Relaxed structures: Im-3m Fe(100) on R-3m CuAlO2(01-12)

2 cells of Fe(100) on 1 of CuAlO2(01-12), with [001] along [2-1-10]; the film is strained by +3.0% and −0.7% in the plane and −1.2% along its normal. The learned potential PET-MAD placed the film on the substrate, for up to three pairs of terminations. DFT then relaxed up to 6 Å on each side of the interface, with the rest of the substrate held and the rest of the film rigid, and the same atoms of each slab alone.

The interface (Al8Cu8Fe18O16), relaxed in r2SCAN+rVV10:
50
Lattice="2.8343 0 0 0 5.8806 0 0 0 44.8" pbc="T T F"
O 1.416 2.818 7.179
Cu 1.417 1.032 7.667
Al 2.834 3.791 7.744
O 1.416 5.087 8.089
O 2.833 3.541 9.577
Cu 0.001 1.752 10.049
Al 1.416 4.711 10.019
O 2.834 5.853 10.527
O 1.417 4.255 11.875
Cu 1.417 2.466 12.384
Al 0 5.406 12.384
O 1.417 0.677 12.903
O 0 4.937 14.224
Al 1.417 0.208 14.742
Cu 0 3.148 14.742
O 0 1.36 15.26
O 1.417 5.62 16.581
Al 0 0.891 17.1
Cu 1.417 3.832 17.1
O 1.417 2.043 17.618
O 0 0.422 18.939
Al 1.417 1.574 19.457
Cu 0 4.515 19.457
O 0 2.728 19.97
O 1.417 1.114 21.307
Al 2.834 2.275 21.811
Cu 1.417 5.211 21.819
O 1.417 3.417 22.309
O 0 1.842 23.701
Cu 0 0.052 24.184
Al 1.417 3.025 24.169
O 0 4.127 24.587
Fe 0 1.347 26.547
Fe 2.834 4.461 26.56
Fe 1.416 2.914 27.845
Fe 1.416 0 27.934
Fe 2.833 1.478 29.326
Fe 2.833 4.376 29.311
Fe 1.416 2.93 30.736
Fe 1.416 5.863 30.734
Fe 2.833 1.456 32.135
Fe 2.833 4.396 32.135
Fe 1.416 2.926 33.544
Fe 1.416 5.867 33.544
Fe 2.833 1.456 34.954
Fe 2.833 4.396 34.954
Fe 1.416 2.926 36.364
Fe 1.416 5.867 36.364
Fe 2.833 1.456 37.773
Fe 2.833 4.396 37.773

The strained slab of Im-3m Fe(100) alone (Fe18), relaxed in r2SCAN+rVV10:
18
Lattice="2.8343 0 0 0 5.8806 0 0 0 25.6" pbc="T T F"
Fe 2.832 1.514 7.224
Fe 2.832 4.454 7.224
Fe 1.414 0.044 8.55
Fe 1.414 2.984 8.55
Fe 2.832 1.514 9.984
Fe 2.832 4.455 9.984
Fe 1.414 0.044 11.397
Fe 1.414 2.984 11.397
Fe 2.832 1.514 12.8
Fe 2.832 4.455 12.8
Fe 1.414 0.044 14.21
Fe 1.414 2.984 14.21
Fe 2.832 1.514 15.619
Fe 2.832 4.455 15.619
Fe 1.414 0.044 17.029
Fe 1.414 2.984 17.029
Fe 2.832 1.514 18.439
Fe 2.832 4.455 18.439
